Relaxed surfaces of NiAs2O4 (P42/mbc)

Miller indices refer to the conventional cell with roughly a = 8.2 Å, c = 5.6 Å. A slab's termination, or an adsorbate's site, needn't be the most stable one. Unless it was free, the lattice is the bulk crystal's, which may come from another functional.

A (110) slab (16 As, 8 Ni and 32 O atoms), relaxed in r2SCAN+U:
56
Lattice="5.6417 0 0 0 11.6858 0 0 0 27.2487" pbc="T T F"
O 1.41 8.764 6.982
O 4.231 8.764 6.982
As 2.821 7.978 7.792
As 0 9.55 7.792
O 0 8.568 9.274
O 2.821 8.961 9.274
As 2.821 0.037 9.759
As 0 5.806 9.759
O 0 1.546 10.496
O 2.821 4.296 10.496
Ni 1.41 8.764 10.644
Ni 4.231 8.764 10.644
O 2.821 1.532 10.68
O 0 4.31 10.68
O 1.406 6.602 10.676
O 4.236 6.602 10.676
O 1.415 10.927 10.676
O 4.227 10.927 10.676
Ni 1.41 2.921 10.804
Ni 4.231 2.921 10.804
As 0 0.109 11.488
As 2.821 5.734 11.488
O 2.821 8.605 12.112
O 0 8.924 12.112
O 1.41 2.921 12.855
O 4.231 2.921 12.855
As 0 7.917 13.5
As 2.821 9.611 13.5
As 2.821 2.075 13.749
As 0 3.768 13.749
O 1.41 8.764 14.394
O 4.231 8.764 14.394
O 0 2.762 15.137
O 2.821 3.081 15.137
As 2.821 5.951 15.761
As 0 11.577 15.761
Ni 1.41 8.764 16.445
Ni 4.231 8.764 16.445
O 1.415 0.759 16.573
O 4.227 0.759 16.573
Ni 1.41 2.921 16.605
Ni 4.231 2.921 16.605
O 1.406 5.084 16.573
O 4.236 5.084 16.573
O 0 7.375 16.569
O 2.821 10.153 16.569
O 2.821 7.389 16.752
O 0 10.139 16.752
As 0 5.88 17.49
As 2.821 11.649 17.49
O 2.821 2.725 17.974
O 0 3.118 17.974
As 0 2.135 19.457
As 2.821 3.708 19.457
O 1.41 2.921 20.267
O 4.231 2.921 20.267

A (100) slab (16 As, 8 Ni and 32 O atoms), relaxed in r2SCAN+U:
56
Lattice="5.6417 0 0 0 8.2631 0 0 0 31.6255" pbc="T T F"
O 1.413 1.721 6.869
O 4.229 1.721 6.869
As 2.821 2.852 6.9
As 0 1.656 7.987
O 0 3.359 8.506
O 2.821 3.159 8.658
Ni 1.409 4.031 9.68
Ni 4.232 4.031 9.68
O 2.821 5.245 10.467
O 0 5.053 10.677
As 0 6.754 11.007
As 2.821 1.365 11.141
O 1.417 2.59 11.159
O 4.225 2.59 11.159
As 2.821 5.521 12.176
O 1.409 6.734 12.223
O 4.233 6.734 12.223
As 0 2.559 12.365
O 0 0.854 12.634
O 2.821 1.065 12.846
Ni 1.412 8.206 13.749
Ni 4.23 8.206 13.749
O 2.821 7.076 14.642
O 0 7.312 14.877
As 0 5.602 15.158
O 1.411 1.45 15.253
O 4.231 1.45 15.253
As 2.821 2.663 15.274
O 1.411 5.581 16.372
O 4.231 5.581 16.372
As 2.821 6.795 16.351
As 0 1.471 16.467
O 0 3.18 16.748
O 2.821 2.945 16.983
Ni 1.412 4.075 17.876
Ni 4.23 4.075 17.876
O 2.821 5.197 18.779
O 0 4.985 18.991
As 0 6.691 19.261
As 2.821 1.389 19.449
O 1.408 2.602 19.402
O 4.233 2.602 19.402
As 2.821 5.496 20.485
O 1.417 6.721 20.466
O 4.225 6.721 20.466
As 0 2.622 20.618
O 0 0.921 20.948
O 2.821 1.113 21.159
Ni 1.409 8.162 21.945
Ni 4.232 8.162 21.945
O 2.821 7.291 22.968
O 0 7.491 23.12
As 0 5.788 23.64
As 2.821 6.985 24.726
O 1.413 5.854 24.758
O 4.229 5.854 24.758

A (210) slab (24 As, 12 Ni and 48 O atoms), relaxed in r2SCAN+U with the first 44 atoms held:
84
Lattice="5.6417 0 0 0 18.4769 0 0 0 28.4389" pbc="T T F"
As 2.821 16.727 11.27
O 2.821 4.932 11.842
O 0 9.78 11.772
As 0 18.327 11.803
O 0 5.249 11.947
O 2.821 9.675 12.089
As 0 8.125 12.285
Ni 1.41 11.086 12.383
Ni 4.231 11.086 12.383
As 0 14.047 12.482
O 2.821 12.498 12.678
O 0 16.924 12.82
O 2.821 17.24 12.925
As 0 3.845 12.964
O 0 12.392 12.995
As 2.821 5.445 13.497
O 1.41 14.608 13.558
O 4.231 14.608 13.558
O 1.41 4.369 14.058
O 4.231 4.369 14.058
As 2.821 13.514 14.082
Ni 1.41 16.629 14.231
Ni 4.231 16.629 14.231
As 2.821 1.268 14.381
O 1.41 10.413 14.404
O 4.231 10.413 14.404
O 1.41 0.173 14.905
O 4.231 0.173 14.905
As 2.821 9.337 14.965
O 0 2.39 15.468
As 0 10.937 15.499
O 2.821 16.018 15.537
O 0 16.335 15.643
O 2.821 2.284 15.784
As 0 0.734 15.981
Ni 1.41 3.695 16.079
Ni 4.231 3.695 16.079
As 0 6.657 16.177
O 2.821 5.107 16.373
O 0 9.533 16.515
O 2.821 9.85 16.621
O 0 5.001 16.69
As 0 14.931 16.659
As 2.821 16.531 17.192
As 2.821 16.116 6.853
O 1.413 6.838 7.067
O 4.228 6.838 7.067
O 1.416 15.1 7.367
O 4.226 15.1 7.367
As 2.821 5.818 7.558
O 0 17.324 8.017
As 0 7.285 8.099
O 2.821 17.222 8.245
As 0 15.585 8.375
As 0 3.048 8.715
Ni 1.408 18.474 8.752
Ni 4.233 18.474 8.752
O 2.821 1.421 8.907
O 0 5.851 9.147
O 0 1.359 9.154
O 2.821 6.235 9.292
O 1.406 3.534 9.832
O 4.236 3.534 9.832
As 2.821 2.438 10.312
Ni 1.41 5.546 10.501
Ni 4.232 5.546 10.501
As 2.821 8.608 10.66
O 1.417 17.821 10.716
O 4.225 17.821 10.716
O 1.419 7.566 11.254
O 4.223 7.566 11.254
O 1.422 7.198 17.246
O 4.22 7.198 17.246
O 1.412 15.47 17.688
O 4.23 15.47 17.688
As 2.821 6.128 17.8
Ni 1.412 9.159 17.892
Ni 4.229 9.159 17.892
O 2.821 8.833 19.196
O 0 9.104 19.238
As 0 7.837 20.496
As 2.821 9.399 20.894
O 1.413 8.418 21.452
O 4.229 8.418 21.452
